Relaxed structures: Im-3m Na(110) on P6/mmm LaZn5(10-10)

9 cells of Na(110) on 5 of LaZn5(10-10), with [1-1-3] along [1-213]; the film is strained by +3.2% and −1.6% in the plane and +0.2% along its normal. The learned potential PET-MAD placed the film on the substrate, for up to three pairs of terminations. DFT then relaxed up to 6 Å on each side of the interface, with the rest of the substrate held and the rest of the film rigid, and the same atoms of each slab alone.

The interface (La15Na36Zn75), relaxed in r2SCAN+rVV10:
126
Lattice="4.1829 5.4098 0 -12.5488 10.8196 0 0 0 38.4" pbc="T T F"
La -0.002 2.705 7.673
La -8.368 8.115 7.673
La -4.185 8.115 7.673
La -0.002 8.115 7.673
La -8.368 13.525 7.673
Zn -2.095 5.41 7.763
Zn 2.088 5.41 7.763
Zn -10.461 10.82 7.763
Zn -6.278 10.82 7.763
Zn -2.095 10.82 7.763
Zn -4.187 5.412 9.212
Zn -0.004 5.412 9.212
Zn 4.179 5.412 9.212
Zn -8.37 10.821 9.212
Zn -4.187 10.821 9.212
Zn -2.095 4.02 9.982
Zn 2.088 4.02 9.982
Zn -6.278 6.797 9.985
Zn -2.095 6.797 9.985
Zn 2.088 6.797 9.985
Zn -10.46 9.43 9.982
Zn -6.278 9.43 9.982
Zn -2.095 9.43 9.982
Zn -10.461 12.207 9.985
Zn -6.278 12.207 9.985
Zn -0.003 2.704 10.77
Zn -8.369 8.114 10.77
Zn -4.186 8.114 10.77
Zn -0.003 8.114 10.77
Zn -8.369 13.523 10.77
La 0.001 0 12.301
Zn -2.094 2.702 12.308
Zn 2.089 2.702 12.308
La -4.181 5.41 12.301
La 0.002 5.41 12.301
Zn -6.277 8.112 12.308
Zn -2.094 8.112 12.308
La -8.364 10.82 12.301
La -4.181 10.82 12.301
Zn -6.277 13.522 12.308
Zn 0 2.705 13.826
Zn -8.366 8.115 13.826
Zn -4.183 8.115 13.826
Zn 0 8.115 13.826
Zn -8.366 13.524 13.826
Zn -2.091 4.057 14.607
Zn 2.091 4.057 14.607
Zn -6.274 6.762 14.607
Zn -2.092 6.762 14.607
Zn 2.091 6.762 14.607
Zn -10.457 9.467 14.607
Zn -6.274 9.467 14.607
Zn -2.092 9.467 14.607
Zn -10.457 12.172 14.607
Zn -6.274 12.172 14.607
Zn -4.18 5.397 15.394
Zn -0.002 5.391 15.386
Zn 4.182 5.41 15.377
Zn -8.363 10.841 15.384
Zn -4.185 10.832 15.394
La 0.004 2.674 16.908
La -8.343 8.143 16.907
La -4.182 8.115 16.888
La -0.023 8.088 16.915
La -8.372 13.556 16.909
Zn -6.274 5.41 16.962
Zn -2.076 5.401 16.969
Zn 2.101 5.375 16.957
Zn -6.292 10.833 16.968
Zn -10.468 10.859 16.951
Zn -4.199 5.42 18.592
Zn -4.168 10.816 18.588
Zn -0.034 5.38 18.754
Zn -8.332 10.851 18.76
Zn 0 0 19.081
Zn 2.071 6.801 19.087
Zn -10.441 9.434 19.073
Zn -2.149 3.975 19.227
Zn -6.22 12.264 19.224
Zn 2.057 4.026 19.28
Zn -6.305 6.808 19.262
Zn -2.123 6.767 19.283
Zn -2.062 9.424 19.268
Zn -6.24 9.467 19.275
Zn -10.427 12.207 19.267
Zn -0.022 2.662 19.978
Zn -4.186 8.115 19.973
Zn -8.384 8.276 20.049
Zn -8.354 13.583 19.984
Zn 0.023 7.958 20.072
Na -4.15 5.348 21.509
Na -4.21 10.886 21.505
Na -0.632 5.087 21.732
Na -7.676 11.166 21.734
Na 2.678 6.27 21.918
Na -10.813 9.656 21.967
Na -6.26 7.982 22.196
Na -2.144 8.246 22.202
Na -10.465 13.441 22.192
Na -3.093 3.256 24.397
Na -5.164 12.764 24.593
Na 0.229 1.669 25.021
Na 0.775 5.178 25.04
Na -6.197 5.349 24.952
Na -8.986 10.861 25.045
Na -8.481 14.372 24.99
Na -2.587 6.818 25.119
Na -5.588 9.207 25.13
Na -1.087 4.424 27.939
Na -4.34 6.227 27.939
Na 2.631 6.227 27.939
Na -7.593 8.031 27.939
Na -0.622 8.031 27.939
Na -10.847 9.834 27.939
Na -3.875 9.834 27.939
Na -7.129 11.637 27.939
Na -10.382 13.44 27.939
Na 0.308 1.723 30.901
Na -2.946 3.526 30.901
Na 0.772 5.33 30.901
Na -2.481 7.133 30.901
Na -5.734 8.936 30.901
Na -8.988 10.739 30.901
Na -2.016 10.74 30.901
Na -5.269 12.543 30.901
Na -8.523 14.346 30.901

The strained slab of Im-3m Na(110) alone (Na36), relaxed in r2SCAN+rVV10:
36
Lattice="4.1829 5.4098 0 -12.5488 10.8196 0 0 0 22.4" pbc="T T F"
Na -1.098 4.433 6.78
Na -4.352 6.235 6.788
Na 2.628 6.239 6.78
Na -7.594 8.043 6.803
Na -0.631 8.038 6.801
Na -10.852 9.848 6.795
Na -3.881 9.841 6.782
Na -7.138 11.652 6.787
Na -10.391 13.456 6.788
Na 0.303 1.727 9.701
Na -2.95 3.555 9.704
Na 0.759 5.35 9.698
Na -2.502 7.159 9.703
Na -5.737 8.952 9.701
Na -8.989 10.753 9.702
Na -2.034 10.756 9.7
Na -5.282 12.56 9.7
Na -8.539 14.359 9.704
Na -1.09 4.436 12.658
Na -4.344 6.239 12.658
Na 2.628 6.239 12.658
Na -7.597 8.042 12.658
Na -0.626 8.042 12.658
Na -10.851 9.846 12.658
Na -3.879 9.846 12.658
Na -7.132 11.649 12.658
Na -10.386 13.452 12.658
Na 0.304 1.735 15.62
Na -2.949 3.538 15.62
Na 0.769 5.341 15.62
Na -2.485 7.145 15.62
Na -5.738 8.948 15.62
Na -8.991 10.751 15.62
Na -2.02 10.751 15.62
Na -5.273 12.555 15.62
Na -8.526 14.358 15.62

The interface (La15Na36Zn75), relaxed in r2SCAN+rVV10:
126
Lattice="4.1829 5.4098 0 -12.5488 10.8196 0 0 0 38.4" pbc="T T F"
Zn -2.097 4.127 7.499
Zn 2.086 4.127 7.499
Zn -6.279 6.687 7.495
Zn -2.096 6.687 7.495
Zn 2.087 6.687 7.495
Zn -10.463 9.537 7.499
Zn -6.28 9.537 7.499
Zn -2.097 9.537 7.499
Zn -10.462 12.097 7.495
Zn -6.279 12.097 7.495
Zn -0.006 2.7 7.849
Zn -8.372 8.11 7.849
Zn -4.189 8.11 7.849
Zn -0.006 8.11 7.849
Zn -8.372 13.519 7.849
La -4.182 5.407 9.509
La 0 5.407 9.509
La -8.365 10.817 9.509
La -4.182 10.817 9.509
La -8.365 16.227 9.509
Zn -2.094 2.702 9.67
Zn 2.089 2.702 9.67
Zn -6.277 8.112 9.67
Zn -2.094 8.112 9.67
Zn -6.277 13.522 9.67
Zn -0.002 2.702 11.136
Zn -8.368 8.111 11.136
Zn -4.185 8.112 11.136
Zn -0.002 8.112 11.136
Zn -8.368 13.521 11.136
Zn -2.092 4.071 11.903
Zn 2.09 4.071 11.903
Zn -6.276 6.751 11.91
Zn -2.093 6.751 11.91
Zn 2.09 6.751 11.91
Zn -10.458 9.48 11.903
Zn -6.275 9.48 11.903
Zn -2.092 9.48 11.903
Zn -10.459 12.161 11.91
Zn -6.276 12.161 11.91
Zn 0 0 12.65
Zn -4.183 5.41 12.65
Zn 0 5.41 12.65
Zn -8.366 10.82 12.65
Zn -4.183 10.82 12.65
La 0 2.705 14.212
Zn -6.274 5.41 14.212
Zn -2.091 5.41 14.212
Zn 2.091 5.41 14.212
La -8.366 8.115 14.212
La -4.183 8.115 14.212
La 0 8.115 14.212
Zn -10.457 10.82 14.212
Zn -6.274 10.82 14.212
La -8.366 13.524 14.212
Zn -4.182 5.413 15.738
Zn 0.001 5.41 15.698
Zn 4.183 5.408 15.731
Zn -8.367 10.817 15.729
Zn -4.183 10.823 15.749
Zn -2.086 4.09 16.561
Zn 2.091 4.073 16.557
Zn 2.09 6.742 16.558
Zn -6.267 6.755 16.601
Zn -2.086 6.757 16.558
Zn -10.463 9.473 16.587
Zn -6.277 9.481 16.596
Zn -2.088 9.505 16.577
Zn -10.461 12.142 16.572
Zn -6.278 12.149 16.596
Zn -0.008 2.691 17.293
Zn -8.364 8.098 17.338
Zn -4.172 8.138 17.32
Zn 0.013 8.152 17.295
Zn -8.373 13.51 17.321
La 0.009 5.421 18.742
La -4.173 5.453 18.825
La -8.391 10.796 18.79
La -4.181 10.825 18.832
La -8.371 16.212 18.814
Zn -2.091 2.713 18.866
Zn 2.048 2.722 18.87
Zn -2.042 8.108 18.869
Zn -6.21 8.118 18.987
Zn -6.312 13.518 18.968
Zn -0.034 2.766 20.24
Zn 0.034 8.079 20.245
Zn -8.347 8.12 20.339
Zn -8.537 13.438 20.328
Zn -3.947 8.197 20.404
Na 1.988 4.545 21.867
Na -1.928 6.191 21.882
Na -10.871 12.054 21.994
Na -1.547 9.661 22.061
Na -6.475 14.035 22.103
Na -2.078 2.626 22.207
Na -6.057 7.813 22.197
Na -7.818 10.724 22.262
Na -4.516 11.086 22.408
Na 0.047 3.218 25.027
Na 3.852 5.066 24.958
Na 0.32 6.711 25.03
Na -3.066 8.373 24.985
Na -3.345 4.815 25.072
Na -9.562 8.533 25.235
Na -9.208 12.325 25.152
Na -6.533 6.509 25.341
Na -6.12 10.278 25.379
Na -1.878 2.209 28.119
Na 1.84 4.013 28.119
Na -1.413 5.816 28.119
Na -4.667 7.619 28.119
Na -7.92 9.422 28.119
Na -0.949 9.422 28.119
Na -11.173 11.226 28.119
Na -4.202 11.226 28.119
Na -7.455 13.029 28.119
Na -0.019 3.115 31.081
Na -3.272 4.918 31.081
Na 3.699 4.918 31.081
Na -6.526 6.722 31.081
Na 0.446 6.722 31.081
Na -9.779 8.525 31.081
Na -2.807 8.525 31.081
Na -6.061 10.328 31.081
Na -9.314 12.131 31.081

The interface (La15Na36Zn75), relaxed in r2SCAN+rVV10:
126
Lattice="4.1829 5.4098 0 -12.5488 10.8196 0 0 0 38.4" pbc="T T F"
Zn -4.192 5.402 7.342
Zn -0.009 5.402 7.342
Zn 4.174 5.402 7.342
Zn -8.375 10.812 7.342
Zn -4.192 10.812 7.342
Zn -2.097 4.118 8.115
Zn 2.085 4.118 8.115
Zn -6.282 6.692 8.11
Zn -2.099 6.692 8.11
Zn 2.084 6.692 8.11
Zn -10.463 9.527 8.115
Zn -6.28 9.527 8.115
Zn -2.097 9.528 8.115
Zn -10.464 12.102 8.11
Zn -6.282 12.102 8.11
Zn -0.006 2.699 8.445
Zn -8.372 8.109 8.445
Zn -4.189 8.109 8.445
Zn -0.006 8.109 8.445
Zn -8.372 13.518 8.445
Zn -2.093 2.702 10.288
Zn 2.09 2.702 10.288
La -4.181 5.408 10.324
La 0.002 5.408 10.324
Zn -6.276 8.112 10.288
Zn -2.093 8.112 10.288
La -12.547 10.818 10.324
La -8.364 10.818 10.324
La -4.181 10.818 10.324
Zn -6.276 13.522 10.288
Zn -0.001 2.702 11.857
Zn -8.366 8.112 11.857
Zn -4.183 8.112 11.857
Zn -0.001 8.112 11.857
Zn -8.366 13.522 11.857
Zn -2.091 4.057 12.598
Zn 2.091 4.057 12.598
Zn -6.274 6.762 12.598
Zn -2.092 6.762 12.598
Zn 2.091 6.762 12.598
Zn -10.457 9.467 12.598
Zn -6.274 9.467 12.598
Zn -2.092 9.467 12.598
Zn -10.457 12.172 12.598
Zn -6.274 12.172 12.598
Zn 0 0 13.379
Zn -4.183 5.41 13.379
Zn 0 5.41 13.379
Zn -8.366 10.82 13.379
Zn -4.183 10.82 13.379
Zn -2.091 5.415 14.926
Zn 2.096 5.404 14.93
Zn -10.458 10.817 14.931
Zn -6.277 10.824 14.934
Zn -2.092 10.818 14.928
La 0 2.706 14.961
La -8.366 8.114 14.963
La -4.186 8.116 14.958
La 0.003 8.118 14.958
La -8.366 13.524 14.951
Zn -4.18 5.413 16.447
Zn 0.003 5.413 16.437
Zn 4.18 5.41 16.457
Zn -8.367 10.819 16.462
Zn -4.183 10.817 16.452
Zn -2.085 4.056 17.289
Zn 2.084 4.064 17.262
Zn -6.273 6.773 17.301
Zn -2.087 6.756 17.25
Zn 2.098 6.759 17.297
Zn -10.461 9.471 17.272
Zn -6.283 9.471 17.309
Zn -2.087 9.486 17.258
Zn -10.461 12.161 17.276
Zn -6.27 12.159 17.263
Zn -0.007 2.679 18.096
Zn -8.361 8.129 18.097
Zn -4.199 8.136 18.078
Zn 0.03 8.12 18.082
Zn -8.374 13.513 18.05
La -4.177 5.433 19.483
La -0.013 5.395 19.464
Zn -2.078 8.11 19.505
La -12.511 10.791 19.508
La -8.412 10.823 19.516
La -4.17 10.839 19.486
Zn -6.312 13.471 19.549
Zn 2.111 2.76 19.565
Zn -2.076 2.687 19.692
Zn -6.276 8.144 19.715
Na -0.241 8.043 21.912
Na 0.38 2.699 22.017
Na -8.424 13.482 21.995
Na -8.999 8.072 22.085
Na -3.528 8.297 22.061
Na -6.279 10.235 22.544
Na -2.174 4.941 22.628
Na 2.084 5.708 22.582
Na -6.144 6.223 22.576
Na -10.552 10.818 23.894
Na 2.498 3.488 25.324
Na -0.42 9.105 25.274
Na -3.788 10.731 25.301
Na -6.843 12.667 25.28
Na -1.163 1.95 25.4
Na -0.5 5.539 25.381
Na -3.971 7.157 25.376
Na -7.424 8.928 25.439
Na 0.621 2.692 28.283
Na -2.632 4.496 28.283
Na -5.886 6.299 28.283
Na 1.086 6.299 28.283
Na -9.139 8.102 28.283
Na -2.167 8.102 28.283
Na -5.421 9.906 28.283
Na -8.674 11.709 28.283
Na -8.209 15.315 28.283
Na -1.238 1.795 31.245
Na 2.48 3.598 31.245
Na -0.773 5.401 31.245
Na -4.026 7.205 31.245
Na -7.28 9.008 31.245
Na -0.308 9.008 31.245
Na -10.533 10.811 31.245
Na -3.561 10.811 31.245
Na -6.815 12.614 31.245
